Relaxed structures: V3S2

The amount of Ti in a sheet of V3S2 was varied, by putting it in place of one V atom (13-fold site) in cells of 25 and 10 atoms. In each cell the atoms and the in-plane lattice relaxed.

A sheet of V3S2, relaxed in r2SCAN (our DFT code):
5
Lattice="3.0897 0 0 0 3.0897 0 0 0 17.9624" pbc="T T F"
S 0 0 6.533
V 1.545 1.545 7.525
V 0 0 8.981
V 1.545 1.545 10.437
S 0 0 11.43

A sheet of V3S2, relaxed in PBEsol (our DFT code):
5
Lattice="3.061 0 0 0 3.061 0 0 0 17.9624" pbc="T T F"
S 0 0 6.545
V 1.53 1.53 7.547
V 0 0 8.981
V 1.53 1.53 10.415
S 0 0 11.417

A sheet of V3S2, relaxed in r2SCAN+rVV10 (VASP):
5
Lattice="3.0844 0 0 0 3.0844 0 0 0 17.9624" pbc="T T F"
S 0 0 6.528
V 1.542 1.542 7.528
V 0 0 8.981
V 1.542 1.542 10.435
S 0 0 11.434

A sheet of V3S2, relaxed in HSE06 (our DFT code):
5
Lattice="3.0629 0 0 0 3.0629 0 0 0 17.9624" pbc="T T F"
S 0 0 6.54
V 1.531 1.531 7.521
V 0 0 8.981
V 1.531 1.531 10.442
S 0 0 11.423

A sheet of V3S2, relaxed in HSEsol (our DFT code):
5
Lattice="3.0385 0 0 0 3.0385 0 0 0 17.9624" pbc="T T F"
S 0 0 6.559
V 1.519 1.519 7.537
V 0 0 8.981
V 1.519 1.519 10.425
S 0 0 11.404

Ti substituting for V (13-fold site) in a sheet of V3S2, 6.67% Ti, relaxed in r2SCAN (our DFT code):
25
Lattice="-6.2043 3.1021 0 -3.1021 -6.2043 0 0 0 17.9624" pbc="T T F"
S -6.202 -3.099 6.53
S -3.105 -3.105 6.53
S -6.207 0.002 6.53
S -3.102 0 6.527
S -6.201 3.1 6.53
V -4.66 -4.646 7.516
V -7.755 -1.551 7.538
V -4.646 -1.559 7.516
V -1.543 -1.544 7.516
V -4.661 1.544 7.516
V -6.188 -3.116 8.976
V -3.118 -3.089 8.976
V -6.191 0.016 8.976
V -3.102 0 8.972
V -0.013 -0.016 8.976
V -4.66 -4.659 10.43
V -4.646 -1.546 10.43
V -1.557 -1.544 10.43
V -4.648 1.544 10.43
Ti -7.755 -1.551 10.516
S -6.172 -3.134 11.437
S -3.134 -3.07 11.437
S -6.172 0.032 11.437
S -3.102 0 11.42
S -0.032 -0.032 11.437

Ti substituting for V (13-fold site) in a sheet of V3S2, 6.67% Ti, relaxed in PBEsol (our DFT code):
25
Lattice="-6.1475 3.0738 0 -3.0738 -6.1475 0 0 0 17.9624" pbc="T T F"
S -6.144 -3.073 6.546
S -3.077 -3.074 6.546
S -6.148 0.003 6.546
S -3.074 0 6.541
S -6.147 3.07 6.546
V -4.616 -4.606 7.54
V -4.606 -1.541 7.54
V -1.533 -1.532 7.54
V -4.615 1.532 7.54
V -7.684 -1.537 7.557
V -6.135 -3.08 8.977
V -3.086 -3.068 8.977
V -6.141 0.012 8.977
V -3.074 0 8.973
V -0.006 -0.012 8.977
V -4.616 -4.619 10.407
V -4.605 -1.529 10.407
V -1.545 -1.532 10.407
V -4.602 1.532 10.407
Ti -7.684 -1.537 10.499
S -6.112 -3.11 11.42
S -3.109 -3.037 11.42
S -6.111 0.036 11.42
S -3.074 0 11.407
S -0.036 -0.036 11.42

Ti substituting for V (13-fold site) in a sheet of V3S2, 6.67% Ti, relaxed in HSE06 (our DFT code):
25
Lattice="-6.1541 3.077 0 -3.077 -6.1541 0 0 0 17.9624" pbc="T T F"
S -6.151 -3.072 6.538
S -3.08 -3.082 6.538
S -6.159 0.003 6.538
S -3.077 0 6.55
S -6.149 3.074 6.538
V -4.623 -4.601 7.514
V -4.608 -1.554 7.514
V -7.693 -1.539 7.539
V -1.524 -1.531 7.514
V -4.631 1.531 7.514
V -6.129 -3.091 8.972
V -3.102 -3.064 8.972
V -6.141 0.025 8.972
V -3.077 0 8.981
V -0.013 -0.025 8.972
V -4.624 -4.62 10.434
V -4.607 -1.534 10.434
V -1.543 -1.53 10.434
V -4.611 1.53 10.434
Ti -7.693 -1.539 10.507
S -6.119 -3.111 11.427
S -3.112 -3.043 11.427
S -6.12 0.035 11.427
S -3.077 0 11.415
S -0.034 -0.035 11.427

Ti substituting for V (13-fold site) in a sheet of V3S2, 6.67% Ti, relaxed in HSEsol (our DFT code):
25
Lattice="-6.1047 3.0524 0 -3.0524 -6.1047 0 0 0 17.9624" pbc="T T F"
S -3.055 -3.058 6.558
S -6.102 -3.047 6.558
S -6.11 0.003 6.558
S -3.052 0 6.563
S -6.099 3.049 6.558
V -4.586 -4.566 7.531
V -4.571 -1.538 7.531
V -1.514 -1.519 7.531
V -4.591 1.519 7.531
V -7.631 -1.526 7.556
V -6.083 -3.066 8.973
V -3.075 -3.039 8.973
V -6.091 0.022 8.973
V -3.052 0 8.977
V -0.013 -0.022 8.973
V -4.585 -4.582 10.416
V -4.572 -1.522 10.416
V -1.53 -1.52 10.416
V -4.575 1.52 10.416
Ti -7.631 -1.526 10.494
S -6.068 -3.088 11.409
S -3.089 -3.017 11.409
S -6.07 0.037 11.409
S -3.052 0 11.391
S -0.035 -0.037 11.409

Ti substituting for V (13-fold site) in a sheet of V3S2, 16.7% Ti, relaxed in r2SCAN (our DFT code):
10
Lattice="-3.1212 3.1212 0 -3.1212 -3.1212 0 0 0 17.9624" pbc="T T F"
S -3.121 0 6.523
S 0 0 6.523
V -1.561 -1.561 7.525
V -1.561 1.561 7.513
V -3.121 0 8.964
V 0 0 8.964
V -1.561 1.561 10.414
Ti -1.561 -1.561 10.506
S -3.121 0 11.441
S 0 0 11.441

Ti substituting for V (13-fold site) in a sheet of V3S2, 16.7% Ti, relaxed in PBEsol (our DFT code):
10
Lattice="-3.093 3.093 0 -3.093 -3.093 0 0 0 17.9624" pbc="T T F"
S -3.093 0 6.539
S 0 0 6.539
V -1.546 -1.546 7.542
V -1.546 1.546 7.534
V -3.093 0 8.966
V 0 0 8.966
V -1.546 1.546 10.397
Ti -1.546 -1.546 10.483
S -3.093 0 11.422
S 0 0 11.422

Ti substituting for V (13-fold site) in a sheet of V3S2, 16.7% Ti, relaxed in r2SCAN+rVV10 (VASP):
10
Lattice="-3.116 3.116 0 -3.116 -3.116 0 0 0 17.9624" pbc="T T F"
S -3.116 0 6.518
S 0 0 6.518
V -1.558 -1.558 7.527
V -1.558 1.558 7.514
V -3.116 0 8.964
V 0 0 8.964
V -1.558 1.558 10.412
Ti -1.558 -1.558 10.503
S -3.116 0 11.445
S 0 0 11.445

Ti substituting for V (13-fold site) in a sheet of V3S2, 16.7% Ti, relaxed in HSE06 (our DFT code):
10
Lattice="-3.0924 3.0924 0 -3.0924 -3.0924 0 0 0 17.9624" pbc="T T F"
S -3.092 0 6.526
S 0 0 6.526
V -1.546 -1.546 7.53
V -1.546 1.546 7.511
V -3.092 0 8.962
V 0 0 8.962
V -1.546 1.546 10.412
Ti -1.546 -1.546 10.498
S -3.092 0 11.443
S 0 0 11.443

Ti substituting for V (13-fold site) in a sheet of V3S2, 16.7% Ti, relaxed in HSEsol (our DFT code):
10
Lattice="-3.067 3.067 0 -3.067 -3.067 0 0 0 17.9624" pbc="T T F"
S -3.067 0 6.543
S 0 0 6.543
V -1.534 -1.534 7.542
V -1.534 1.534 7.527
V -3.067 0 8.962
V 0 0 8.962
V -1.534 1.534 10.4
Ti -1.534 -1.534 10.483
S -3.067 0 11.425
S 0 0 11.425
